Relaxed structures from a DFT study of these cases:
- a 2-atom In cluster on Ta(110)
- a single In adatom on Ta(110)
- a 3-atom In cluster on Ta(110)
- a 4-atom In cluster on Ta(110)
- a 5-atom In cluster on Ta(110)
- a 6-atom In cluster on Ta(110)

They can include metastable forms and reference structures, such as a clean host or a free molecule. Learned potentials proposed many of the starting structures, and made any amorphous part.

A slab (In5Ta96), relaxed in RPBE with the first 48 atoms held:
101
Lattice="11.5673 -8.1793 0 7.7115 10.9058 0 0 0 25.8483" pbc="T T F"
Ta 7.712 -5.453 2.027
Ta 10.603 -5.452 2.027
Ta 3.856 -2.727 2.027
Ta 6.748 -2.727 2.027
Ta 9.64 -2.727 2.027
Ta 12.531 -2.727 2.027
Ta 0 0 2.027
Ta 2.892 0 2.027
Ta 5.784 0 2.027
Ta 8.676 0 2.027
Ta 11.567 0 2.027
Ta 14.459 0 2.027
Ta 1.928 2.727 2.027
Ta 4.82 2.727 2.027
Ta 7.712 2.727 2.027
Ta 10.603 2.727 2.027
Ta 13.495 2.727 2.027
Ta 16.387 2.727 2.027
Ta 3.856 5.452 2.027
Ta 6.748 5.452 2.027
Ta 9.64 5.452 2.027
Ta 12.531 5.452 2.027
Ta 5.784 8.179 2.027
Ta 8.676 8.179 2.027
Ta 9.64 -6.816 4.388
Ta 5.784 -4.09 4.388
Ta 8.676 -4.09 4.388
Ta 11.567 -4.09 4.388
Ta 1.928 -1.363 4.388
Ta 4.82 -1.363 4.388
Ta 7.712 -1.363 4.388
Ta 10.603 -1.363 4.388
Ta 13.495 -1.363 4.388
Ta 0.964 1.363 4.388
Ta 3.856 1.363 4.388
Ta 6.748 1.363 4.388
Ta 9.64 1.363 4.388
Ta 12.531 1.363 4.388
Ta 15.423 1.363 4.388
Ta 2.892 4.09 4.388
Ta 5.784 4.09 4.388
Ta 8.676 4.09 4.388
Ta 11.567 4.09 4.388
Ta 14.459 4.09 4.388
Ta 4.82 6.816 4.388
Ta 7.712 6.816 4.388
Ta 10.603 6.816 4.388
Ta 6.748 9.542 4.388
Ta 10.607 -5.459 6.746
Ta 13.495 -5.447 6.724
Ta 3.862 -2.709 6.735
Ta 6.767 -2.72 6.724
Ta 9.652 -2.729 6.736
Ta 12.531 -2.724 6.731
Ta 15.419 -2.725 6.723
Ta 2.888 0.012 6.74
Ta 5.784 0.007 6.73
Ta 8.682 0.004 6.721
Ta 11.57 0.001 6.722
Ta 14.461 0.006 6.745
Ta 4.815 2.73 6.724
Ta 7.7 2.716 6.719
Ta 10.606 2.725 6.739
Ta 13.504 2.72 6.747
Ta 9.628 5.447 6.746
Ta 12.528 5.43 6.736
Ta 6.737 5.455 6.732
Ta 11.564 -8.174 6.751
Ta 7.73 -5.467 6.753
Ta 17.344 0.001 6.752
Ta 16.39 2.723 6.752
Ta 8.666 8.184 6.764
Ta 5.851 -4.127 8.925
Ta 10.636 6.853 8.95
Ta 9.642 -6.818 9.009
Ta 12.528 -6.78 8.997
Ta 8.709 -4.076 9.018
Ta 11.583 -4.089 8.998
Ta 7.734 -1.367 9.015
Ta 13.481 -1.37 8.994
Ta 16.344 -1.368 9.005
Ta 1.929 -1.293 9.041
Ta 4.829 -1.331 9.027
Ta 10.619 -1.343 8.995
Ta 6.733 1.344 8.986
Ta 12.532 1.343 8.995
Ta 3.833 1.393 8.998
Ta 9.641 1.358 8.986
Ta 15.424 1.378 9.009
Ta 8.65 4.039 8.995
Ta 2.901 4.102 8.982
Ta 5.78 4.086 8.984
Ta 14.448 4.069 9.045
Ta 7.667 6.758 9.039
Ta 6.757 9.515 9.037
Ta 11.555 4.08 9.053
In 9.491 5.555 11.447
In 6.546 -2.621 11.465
In 12.619 5.492 11.524
In 3.521 -2.292 11.647
In 8.192 8.431 11.559

A slab (In5Ta96), relaxed in PBEsol with the first 48 atoms held:
101
Lattice="11.3674 -8.038 0 7.5783 10.7173 0 0 0 25.4016" pbc="T T F"
Ta 7.579 -5.358 1.992
Ta 10.42 -5.358 1.992
Ta 3.789 -2.68 1.992
Ta 6.631 -2.68 1.992
Ta 9.473 -2.68 1.992
Ta 12.314 -2.68 1.992
Ta 0 0 1.992
Ta 2.842 0 1.992
Ta 5.684 0 1.992
Ta 8.526 0 1.992
Ta 11.367 0 1.992
Ta 14.209 0 1.992
Ta 1.895 2.68 1.992
Ta 4.737 2.68 1.992
Ta 7.579 2.68 1.992
Ta 10.42 2.68 1.992
Ta 13.262 2.68 1.992
Ta 16.104 2.68 1.992
Ta 3.789 5.358 1.992
Ta 6.631 5.358 1.992
Ta 9.473 5.358 1.992
Ta 12.314 5.358 1.992
Ta 5.684 8.038 1.992
Ta 8.526 8.038 1.992
Ta 9.473 -6.698 4.312
Ta 5.684 -4.019 4.312
Ta 8.526 -4.019 4.312
Ta 11.367 -4.019 4.312
Ta 1.895 -1.34 4.312
Ta 4.737 -1.34 4.312
Ta 7.579 -1.34 4.312
Ta 10.42 -1.34 4.312
Ta 13.262 -1.34 4.312
Ta 0.947 1.34 4.312
Ta 3.789 1.34 4.312
Ta 6.631 1.34 4.312
Ta 9.473 1.34 4.312
Ta 12.314 1.34 4.312
Ta 15.156 1.34 4.312
Ta 2.842 4.019 4.312
Ta 5.684 4.019 4.312
Ta 8.526 4.019 4.312
Ta 11.367 4.019 4.312
Ta 14.209 4.019 4.312
Ta 4.737 6.698 4.312
Ta 7.579 6.698 4.312
Ta 10.42 6.698 4.312
Ta 6.631 9.378 4.312
Ta 11.363 -8.033 6.636
Ta 10.422 -5.367 6.629
Ta 13.259 -5.353 6.606
Ta 3.799 -2.657 6.615
Ta 6.65 -2.67 6.605
Ta 9.484 -2.686 6.619
Ta 12.314 -2.677 6.613
Ta 15.151 -2.676 6.605
Ta 2.839 0.014 6.62
Ta 5.686 0.011 6.606
Ta 8.535 0.002 6.597
Ta 11.372 0 6.602
Ta 14.212 0.009 6.627
Ta 17.045 0.005 6.636
Ta 4.731 2.686 6.602
Ta 7.566 2.667 6.593
Ta 10.423 2.676 6.619
Ta 13.273 2.674 6.631
Ta 16.109 2.675 6.635
Ta 9.458 5.348 6.625
Ta 12.307 5.333 6.616
Ta 15.176 5.343 6.635
Ta 6.62 5.361 6.61
Ta 8.517 8.042 6.652
Ta 5.742 -4.051 8.756
Ta 14.214 -4.002 8.833
Ta 10.439 -1.324 8.846
Ta 13.249 -1.346 8.846
Ta 6.62 1.322 8.835
Ta 9.476 1.33 8.838
Ta 12.323 1.32 8.843
Ta 3.766 1.382 8.846
Ta 8.49 3.946 8.843
Ta 5.676 4.014 8.834
Ta 10.455 6.732 8.777
Ta 12.306 -6.663 8.85
Ta 8.552 -4.01 8.877
Ta 11.38 -4.023 8.85
Ta 1.918 -1.258 8.893
Ta 4.764 -1.281 8.879
Ta 7.616 -1.326 8.864
Ta 16.057 -1.337 8.856
Ta 15.165 1.36 8.866
Ta 11.336 3.994 8.921
Ta 14.194 4.001 8.902
Ta 17.054 4.014 8.865
Ta 7.529 6.61 8.894
Ta 6.651 9.345 8.896
In 6.45 -2.599 11.2
In 9.389 5.42 11.182
In 12.414 5.422 11.249
In 8.163 8.201 11.266
In 3.517 -2.353 11.358

A slab (In5Ta96), relaxed in RPBE with the first 48 atoms held:
101
Lattice="11.5673 -8.1793 0 7.7115 10.9058 0 0 0 25.8483" pbc="T T F"
Ta 7.712 -5.453 2.027
Ta 10.603 -5.452 2.027
Ta 3.856 -2.727 2.027
Ta 6.748 -2.727 2.027
Ta 9.64 -2.727 2.027
Ta 12.531 -2.727 2.027
Ta 0 0 2.027
Ta 2.892 0 2.027
Ta 5.784 0 2.027
Ta 8.676 0 2.027
Ta 11.567 0 2.027
Ta 14.459 0 2.027
Ta 1.928 2.727 2.027
Ta 4.82 2.727 2.027
Ta 7.712 2.727 2.027
Ta 10.603 2.727 2.027
Ta 13.495 2.727 2.027
Ta 16.387 2.727 2.027
Ta 3.856 5.452 2.027
Ta 6.748 5.452 2.027
Ta 9.64 5.452 2.027
Ta 12.531 5.452 2.027
Ta 5.784 8.179 2.027
Ta 8.676 8.179 2.027
Ta 9.64 -6.816 4.388
Ta 5.784 -4.09 4.388
Ta 8.676 -4.09 4.388
Ta 11.567 -4.09 4.388
Ta 1.928 -1.363 4.388
Ta 4.82 -1.363 4.388
Ta 7.712 -1.363 4.388
Ta 10.603 -1.363 4.388
Ta 13.495 -1.363 4.388
Ta 0.964 1.363 4.388
Ta 3.856 1.363 4.388
Ta 6.748 1.363 4.388
Ta 9.64 1.363 4.388
Ta 12.531 1.363 4.388
Ta 15.423 1.363 4.388
Ta 2.892 4.09 4.388
Ta 5.784 4.09 4.388
Ta 8.676 4.09 4.388
Ta 11.567 4.09 4.388
Ta 14.459 4.09 4.388
Ta 4.82 6.816 4.388
Ta 7.712 6.816 4.388
Ta 10.603 6.816 4.388
Ta 6.748 9.542 4.388
Ta 7.721 -5.454 6.729
Ta 10.608 -5.457 6.726
Ta 3.852 -2.717 6.727
Ta 6.761 -2.707 6.697
Ta 9.649 -2.733 6.716
Ta 12.536 -2.729 6.726
Ta 2.887 0.004 6.725
Ta 5.775 0.006 6.716
Ta 8.662 -0.019 6.697
Ta 11.572 -0.009 6.729
Ta 1.928 2.726 6.727
Ta 4.815 2.73 6.725
Ta 7.701 2.727 6.727
Ta 3.863 5.462 6.747
Ta 5.784 8.179 6.748
Ta 7.705 10.896 6.746
Ta 14.468 0.001 6.761
Ta 10.598 2.722 6.751
Ta 13.504 2.72 6.773
Ta 16.389 2.718 6.761
Ta 6.746 5.462 6.762
Ta 9.633 5.458 6.773
Ta 12.534 5.459 6.751
Ta 8.667 8.178 6.762
Ta 9.671 -6.814 9.002
Ta 12.534 -6.81 8.989
Ta 8.698 -4.088 8.99
Ta 11.568 -4.09 8.984
Ta 14.454 -4.094 8.99
Ta 5.836 -4.019 8.964
Ta 7.711 -1.363 8.976
Ta 10.609 -1.385 8.99
Ta 13.504 -1.394 9.002
Ta 1.92 -1.325 9.002
Ta 4.814 -1.344 8.991
Ta 9.59 1.29 8.964
Ta 12.488 1.301 9.031
Ta 3.855 1.364 8.984
Ta 6.728 1.362 8.991
Ta 8.629 4.026 9.028
Ta 5.746 4.085 9.002
Ta 11.569 4.089 9.012
Ta 14.503 4.151 9.031
Ta 4.836 6.835 9.002
Ta 10.648 6.881 9.028
Ta 6.735 9.52 9.001
Ta 15.375 1.397 9.066
Ta 7.758 6.783 9.072
In 10.457 2.537 11.45
In 13.659 2.612 11.525
In 9.481 5.565 11.518
In 12.661 5.654 11.451
In 11.589 4.072 13.928

A slab (In5Ta96), relaxed in PBEsol with the first 48 atoms held:
101
Lattice="11.3674 -8.038 0 7.5783 10.7173 0 0 0 25.4016" pbc="T T F"
Ta 7.579 -5.358 1.992
Ta 10.42 -5.358 1.992
Ta 3.789 -2.68 1.992
Ta 6.631 -2.68 1.992
Ta 9.473 -2.68 1.992
Ta 12.314 -2.68 1.992
Ta 0 0 1.992
Ta 2.842 0 1.992
Ta 5.684 0 1.992
Ta 8.526 0 1.992
Ta 11.367 0 1.992
Ta 14.209 0 1.992
Ta 1.895 2.68 1.992
Ta 4.737 2.68 1.992
Ta 7.579 2.68 1.992
Ta 10.42 2.68 1.992
Ta 13.262 2.68 1.992
Ta 16.104 2.68 1.992
Ta 3.789 5.358 1.992
Ta 6.631 5.358 1.992
Ta 9.473 5.358 1.992
Ta 12.314 5.358 1.992
Ta 5.684 8.038 1.992
Ta 8.526 8.038 1.992
Ta 9.473 -6.698 4.312
Ta 5.684 -4.019 4.312
Ta 8.526 -4.019 4.312
Ta 11.367 -4.019 4.312
Ta 1.895 -1.34 4.312
Ta 4.737 -1.34 4.312
Ta 7.579 -1.34 4.312
Ta 10.42 -1.34 4.312
Ta 13.262 -1.34 4.312
Ta 0.947 1.34 4.312
Ta 3.789 1.34 4.312
Ta 6.631 1.34 4.312
Ta 9.473 1.34 4.312
Ta 12.314 1.34 4.312
Ta 15.156 1.34 4.312
Ta 2.842 4.019 4.312
Ta 5.684 4.019 4.312
Ta 8.526 4.019 4.312
Ta 11.367 4.019 4.312
Ta 14.209 4.019 4.312
Ta 4.737 6.698 4.312
Ta 7.579 6.698 4.312
Ta 10.42 6.698 4.312
Ta 6.631 9.378 4.312
Ta 7.584 -5.363 6.604
Ta 10.421 -5.367 6.606
Ta 3.783 -2.675 6.603
Ta 6.648 -2.655 6.561
Ta 9.486 -2.689 6.592
Ta 12.323 -2.677 6.606
Ta 2.834 -0.002 6.606
Ta 5.67 0.009 6.592
Ta 8.509 -0.024 6.561
Ta 11.374 -0.004 6.603
Ta 14.218 0.01 6.642
Ta 1.895 2.679 6.609
Ta 4.736 2.688 6.606
Ta 7.572 2.684 6.603
Ta 10.419 2.677 6.642
Ta 16.097 2.668 6.642
Ta 3.799 5.373 6.628
Ta 6.638 5.37 6.642
Ta 12.316 5.361 6.642
Ta 5.684 8.038 6.632
Ta 8.517 8.028 6.642
Ta 7.568 10.703 6.628
Ta 13.265 2.678 6.666
Ta 9.47 5.361 6.666
Ta 9.502 -6.71 8.85
Ta 8.562 -4.02 8.834
Ta 11.374 -4.024 8.828
Ta 5.77 -3.897 8.791
Ta 10.434 -1.373 8.834
Ta 13.282 -1.364 8.85
Ta 1.874 -1.315 8.85
Ta 4.723 -1.306 8.834
Ta 7.579 -1.339 8.827
Ta 9.387 1.217 8.791
Ta 0.947 1.34 8.839
Ta 3.783 1.344 8.828
Ta 6.595 1.342 8.834
Ta 2.842 4.019 8.839
Ta 5.654 4.03 8.85
Ta 12.247 1.26 8.897
Ta 15.101 1.379 8.921
Ta 8.473 3.929 8.897
Ta 11.368 4.019 8.914
Ta 14.262 4.109 8.897
Ta 4.757 6.728 8.855
Ta 7.634 6.659 8.921
Ta 10.488 6.779 8.897
Ta 6.611 9.349 8.855
In 10.22 2.398 11.184
In 13.319 2.64 11.247
In 9.417 5.399 11.245
In 12.514 5.642 11.185
In 11.369 4.018 13.331

A slab (In6Ta96), relaxed in r2SCAN+rVV10 with the first 48 atoms held:
102
Lattice="11.4114 -8.0691 0 7.6076 10.7588 0 0 0 25.5" pbc="T T F"
Ta 7.608 -5.379 2
Ta 10.46 -5.379 2
Ta 3.804 -2.69 2
Ta 6.657 -2.69 2
Ta 9.51 -2.69 2
Ta 12.362 -2.69 2
Ta 0 0 2
Ta 2.853 0 2
Ta 5.706 0 2
Ta 8.559 0 2
Ta 11.411 0 2
Ta 14.264 0 2
Ta 1.902 2.69 2
Ta 4.755 2.69 2
Ta 7.608 2.69 2
Ta 10.46 2.69 2
Ta 13.313 2.69 2
Ta 16.166 2.69 2
Ta 3.804 5.379 2
Ta 6.657 5.379 2
Ta 9.51 5.379 2
Ta 12.362 5.379 2
Ta 5.706 8.069 2
Ta 8.559 8.069 2
Ta 9.51 -6.724 4.329
Ta 5.706 -4.035 4.329
Ta 8.559 -4.035 4.329
Ta 11.411 -4.035 4.329
Ta 1.902 -1.345 4.329
Ta 4.755 -1.345 4.329
Ta 7.608 -1.345 4.329
Ta 10.46 -1.345 4.329
Ta 13.313 -1.345 4.329
Ta 0.951 1.345 4.329
Ta 3.804 1.345 4.329
Ta 6.657 1.345 4.329
Ta 9.51 1.345 4.329
Ta 12.362 1.345 4.329
Ta 15.215 1.345 4.329
Ta 2.853 4.035 4.329
Ta 5.706 4.035 4.329
Ta 8.559 4.035 4.329
Ta 11.411 4.035 4.329
Ta 14.264 4.035 4.329
Ta 4.755 6.724 4.329
Ta 7.608 6.724 4.329
Ta 10.46 6.724 4.329
Ta 6.657 9.414 4.329
Ta 11.425 -8.043 6.649
Ta 10.447 -5.363 6.647
Ta 13.314 -5.364 6.632
Ta 9.497 -2.69 6.643
Ta 12.351 -2.683 6.621
Ta 15.199 -2.701 6.609
Ta 2.87 0.019 6.637
Ta 5.718 -0.002 6.635
Ta 8.564 -0.002 6.628
Ta 11.406 0.002 6.628
Ta 14.252 0.002 6.635
Ta 17.1 -0.019 6.638
Ta 4.771 2.701 6.609
Ta 7.619 2.683 6.621
Ta 10.473 2.689 6.643
Ta 6.656 5.364 6.632
Ta 9.523 5.363 6.647
Ta 8.545 8.043 6.648
Ta 7.598 -5.372 6.676
Ta 3.813 -2.697 6.682
Ta 6.658 -2.701 6.673
Ta 13.312 2.701 6.673
Ta 16.157 2.697 6.681
Ta 12.372 5.372 6.676
Ta 6.666 9.418 8.798
Ta 9.501 9.41 8.797
Ta 9.58 -6.647 8.935
Ta 8.533 -4.023 8.914
Ta 11.385 -3.991 8.871
Ta 14.257 -4.031 8.877
Ta 13.286 -1.351 8.878
Ta 7.647 -1.342 8.896
Ta 10.461 -1.325 8.876
Ta 4.804 -1.245 8.93
Ta 15.166 1.245 8.93
Ta 9.509 1.325 8.876
Ta 12.323 1.342 8.897
Ta 1.022 1.412 8.94
Ta 3.85 1.429 8.878
Ta 6.684 1.351 8.878
Ta 5.713 4.03 8.877
Ta 8.584 3.991 8.871
Ta 11.437 4.023 8.914
Ta 4.708 6.639 8.878
Ta 10.389 6.647 8.936
Ta 7.537 6.658 8.94
Ta 14.32 4.009 8.964
Ta 13.256 6.751 8.963
In 2.883 0.026 11.24
In 17.084 -0.025 11.24
In 11.313 -7.928 11.335
In 4.003 -2.793 11.281
In 15.966 2.794 11.28
In 8.655 7.932 11.334

A slab (In6Ta96), relaxed in r2SCAN+rVV10 with the first 48 atoms held:
102
Lattice="11.4114 -8.0691 0 7.6076 10.7588 0 0 0 25.5" pbc="T T F"
Ta 7.608 -5.379 2
Ta 10.46 -5.379 2
Ta 3.804 -2.69 2
Ta 6.657 -2.69 2
Ta 9.51 -2.69 2
Ta 12.362 -2.69 2
Ta 0 0 2
Ta 2.853 0 2
Ta 5.706 0 2
Ta 8.559 0 2
Ta 11.411 0 2
Ta 14.264 0 2
Ta 1.902 2.69 2
Ta 4.755 2.69 2
Ta 7.608 2.69 2
Ta 10.46 2.69 2
Ta 13.313 2.69 2
Ta 16.166 2.69 2
Ta 3.804 5.379 2
Ta 6.657 5.379 2
Ta 9.51 5.379 2
Ta 12.362 5.379 2
Ta 5.706 8.069 2
Ta 8.559 8.069 2
Ta 9.51 -6.724 4.329
Ta 5.706 -4.035 4.329
Ta 8.559 -4.035 4.329
Ta 11.411 -4.035 4.329
Ta 1.902 -1.345 4.329
Ta 4.755 -1.345 4.329
Ta 7.608 -1.345 4.329
Ta 10.46 -1.345 4.329
Ta 13.313 -1.345 4.329
Ta 0.951 1.345 4.329
Ta 3.804 1.345 4.329
Ta 6.657 1.345 4.329
Ta 9.51 1.345 4.329
Ta 12.362 1.345 4.329
Ta 15.215 1.345 4.329
Ta 2.853 4.035 4.329
Ta 5.706 4.035 4.329
Ta 8.559 4.035 4.329
Ta 11.411 4.035 4.329
Ta 14.264 4.035 4.329
Ta 4.755 6.724 4.329
Ta 7.608 6.724 4.329
Ta 10.46 6.724 4.329
Ta 6.657 9.414 4.329
Ta 11.403 -8.059 6.644
Ta 10.461 -5.38 6.645
Ta 13.311 -5.375 6.629
Ta 3.814 -2.68 6.631
Ta 6.655 -2.704 6.627
Ta 9.519 -2.7 6.645
Ta 2.856 0.014 6.627
Ta 5.696 -0.01 6.631
Ta 8.552 -0.024 6.631
Ta 7.594 2.673 6.646
Ta 10.48 2.702 6.641
Ta 6.637 5.367 6.641
Ta 9.523 5.397 6.646
Ta 15.218 5.375 6.629
Ta 8.565 8.093 6.631
Ta 12.369 -2.694 6.653
Ta 15.202 -2.684 6.657
Ta 11.426 -0.016 6.658
Ta 14.264 0 6.66
Ta 17.102 0.016 6.658
Ta 4.743 2.69 6.657
Ta 13.326 2.684 6.656
Ta 16.16 2.693 6.653
Ta 12.375 5.379 6.657
Ta 9.528 1.314 8.793
Ta 8.559 4.035 8.819
Ta 7.587 6.757 8.792
Ta 9.495 -6.705 8.896
Ta 12.351 -6.709 8.888
Ta 5.755 -4.055 8.897
Ta 11.426 -4.054 8.896
Ta 8.571 -4.05 8.888
Ta 14.238 -4.029 8.885
Ta 7.597 -1.397 8.901
Ta 10.461 -1.374 8.918
Ta 1.913 -1.293 8.901
Ta 4.755 -1.345 8.887
Ta 13.313 -1.346 8.905
Ta 16.151 -1.338 8.933
Ta 6.593 1.289 8.92
Ta 12.377 1.338 8.933
Ta 15.215 1.346 8.905
Ta 3.756 1.365 8.898
Ta 18.068 1.374 8.918
Ta 14.291 4.029 8.884
Ta 10.525 6.779 8.92
Ta 5.671 4.023 8.963
Ta 11.447 4.047 8.962
In 8.411 0.098 11.229
In 8.707 7.968 11.229
In 10.591 2.406 11.309
In 7.367 2.838 11.335
In 9.752 5.231 11.338
In 6.528 5.664 11.309

A slab (In6Ta96), relaxed in r2SCAN+rVV10 with the first 48 atoms held:
102
Lattice="11.4114 -8.0691 0 7.6076 10.7588 0 0 0 25.5" pbc="T T F"
Ta 7.608 -5.379 2
Ta 10.46 -5.379 2
Ta 3.804 -2.69 2
Ta 6.657 -2.69 2
Ta 9.51 -2.69 2
Ta 12.362 -2.69 2
Ta 0 0 2
Ta 2.853 0 2
Ta 5.706 0 2
Ta 8.559 0 2
Ta 11.411 0 2
Ta 14.264 0 2
Ta 1.902 2.69 2
Ta 4.755 2.69 2
Ta 7.608 2.69 2
Ta 10.46 2.69 2
Ta 13.313 2.69 2
Ta 16.166 2.69 2
Ta 3.804 5.379 2
Ta 6.657 5.379 2
Ta 9.51 5.379 2
Ta 12.362 5.379 2
Ta 5.706 8.069 2
Ta 8.559 8.069 2
Ta 9.51 -6.724 4.329
Ta 5.706 -4.035 4.329
Ta 8.559 -4.035 4.329
Ta 11.411 -4.035 4.329
Ta 1.902 -1.345 4.329
Ta 4.755 -1.345 4.329
Ta 7.608 -1.345 4.329
Ta 10.46 -1.345 4.329
Ta 13.313 -1.345 4.329
Ta 0.951 1.345 4.329
Ta 3.804 1.345 4.329
Ta 6.657 1.345 4.329
Ta 9.51 1.345 4.329
Ta 12.362 1.345 4.329
Ta 15.215 1.345 4.329
Ta 2.853 4.035 4.329
Ta 5.706 4.035 4.329
Ta 8.559 4.035 4.329
Ta 11.411 4.035 4.329
Ta 14.264 4.035 4.329
Ta 4.755 6.724 4.329
Ta 7.608 6.724 4.329
Ta 10.46 6.724 4.329
Ta 6.657 9.414 4.329
Ta 7.613 -5.375 6.647
Ta 10.478 -5.376 6.613
Ta 3.797 -2.678 6.635
Ta 6.678 -2.659 6.58
Ta 9.52 -2.705 6.627
Ta 12.371 -2.694 6.627
Ta 2.845 -0.002 6.638
Ta 5.69 0.014 6.623
Ta 8.533 -0.032 6.577
Ta 11.402 -0.015 6.623
Ta 1.911 2.687 6.629
Ta 4.751 2.7 6.628
Ta 7.596 2.694 6.637
Ta 3.815 5.39 6.649
Ta 14.262 -0.003 6.654
Ta 10.458 2.686 6.669
Ta 13.307 2.698 6.699
Ta 16.16 2.68 6.674
Ta 6.659 5.397 6.674
Ta 9.503 5.381 6.693
Ta 12.366 5.383 6.687
Ta 5.712 8.072 6.674
Ta 8.551 8.067 6.679
Ta 7.606 10.739 6.665
Ta 9.593 -6.689 8.846
Ta 5.794 -3.868 8.823
Ta 9.408 1.191 8.82
Ta 8.585 -4.04 8.917
Ta 11.429 -4.04 8.87
Ta 7.616 -1.352 8.867
Ta 10.473 -1.387 8.891
Ta 13.33 -1.381 8.879
Ta 1.889 -1.333 8.919
Ta 4.735 -1.285 8.888
Ta 0.993 1.337 8.895
Ta 12.245 1.26 8.919
Ta 15.11 1.321 8.919
Ta 3.8 1.356 8.877
Ta 6.612 1.356 8.899
Ta 8.497 3.918 8.937
Ta 2.853 4.03 8.874
Ta 5.663 4.056 8.891
Ta 4.784 6.748 8.919
Ta 10.537 6.807 8.932
Ta 18.017 1.344 8.961
Ta 11.416 4.021 8.998
Ta 14.308 4.161 8.975
Ta 7.672 6.698 8.973
In 10.19 2.356 11.244
In 16.239 2.718 11.196
In 9.437 5.427 11.245
In 12.57 5.709 11.216
In 13.259 2.651 11.307
In 11.308 4.115 13.293

A slab (In6Ta96), relaxed in r2SCAN+rVV10 with the first 48 atoms held:
102
Lattice="11.4114 -8.0691 0 7.6076 10.7588 0 0 0 25.5" pbc="T T F"
Ta 7.608 -5.379 2
Ta 10.46 -5.379 2
Ta 3.804 -2.69 2
Ta 6.657 -2.69 2
Ta 9.51 -2.69 2
Ta 12.362 -2.69 2
Ta 0 0 2
Ta 2.853 0 2
Ta 5.706 0 2
Ta 8.559 0 2
Ta 11.411 0 2
Ta 14.264 0 2
Ta 1.902 2.69 2
Ta 4.755 2.69 2
Ta 7.608 2.69 2
Ta 10.46 2.69 2
Ta 13.313 2.69 2
Ta 16.166 2.69 2
Ta 3.804 5.379 2
Ta 6.657 5.379 2
Ta 9.51 5.379 2
Ta 12.362 5.379 2
Ta 5.706 8.069 2
Ta 8.559 8.069 2
Ta 9.51 -6.724 4.329
Ta 5.706 -4.035 4.329
Ta 8.559 -4.035 4.329
Ta 11.411 -4.035 4.329
Ta 1.902 -1.345 4.329
Ta 4.755 -1.345 4.329
Ta 7.608 -1.345 4.329
Ta 10.46 -1.345 4.329
Ta 13.313 -1.345 4.329
Ta 0.951 1.345 4.329
Ta 3.804 1.345 4.329
Ta 6.657 1.345 4.329
Ta 9.51 1.345 4.329
Ta 12.362 1.345 4.329
Ta 15.215 1.345 4.329
Ta 2.853 4.035 4.329
Ta 5.706 4.035 4.329
Ta 8.559 4.035 4.329
Ta 11.411 4.035 4.329
Ta 14.264 4.035 4.329
Ta 4.755 6.724 4.329
Ta 7.608 6.724 4.329
Ta 10.46 6.724 4.329
Ta 6.657 9.414 4.329
Ta 7.62 -5.378 6.635
Ta 10.463 -5.383 6.631
Ta 13.312 -5.379 6.639
Ta 3.8 -2.685 6.646
Ta 6.681 -2.659 6.584
Ta 9.521 -2.698 6.627
Ta 12.365 -2.691 6.633
Ta 2.843 0 6.625
Ta 5.684 -0.002 6.622
Ta 8.55 -0.019 6.608
Ta 11.411 -0.018 6.647
Ta 4.741 2.697 6.643
Ta 7.585 2.678 6.632
Ta 7.604 10.752 6.648
Ta 15.215 -2.682 6.65
Ta 14.272 -0.003 6.658
Ta 10.456 2.68 6.678
Ta 13.323 2.681 6.681
Ta 16.171 2.684 6.661
Ta 6.648 5.391 6.664
Ta 9.523 5.407 6.652
Ta 12.367 5.371 6.677
Ta 5.706 8.069 6.654
Ta 8.553 8.069 6.657
Ta 5.794 -3.895 8.805
Ta 8.486 4.094 8.8
Ta 9.548 -6.736 8.896
Ta 8.588 -4.035 8.896
Ta 11.4 -4.047 8.871
Ta 14.246 -4.024 8.886
Ta 10.489 -1.406 8.91
Ta 13.344 -1.379 8.898
Ta 1.897 -1.319 8.886
Ta 4.716 -1.321 8.902
Ta 7.622 -1.324 8.873
Ta 9.44 1.216 8.887
Ta 12.356 1.246 8.919
Ta 3.779 1.325 8.888
Ta 6.584 1.336 8.893
Ta 0.957 1.352 8.88
Ta 15.211 1.371 8.942
Ta 5.674 4.021 8.918
Ta 14.322 4.121 8.939
Ta 4.76 6.724 8.896
Ta 7.625 6.743 8.948
Ta 6.658 9.388 8.891
Ta 11.424 3.965 8.97
Ta 10.491 6.755 8.956
In 7.811 2.59 11.212
In 12.633 5.603 11.184
In 13.65 2.545 11.294
In 9.598 5.108 11.291
In 10.699 1.971 11.366
In 11.81 3.872 13.386
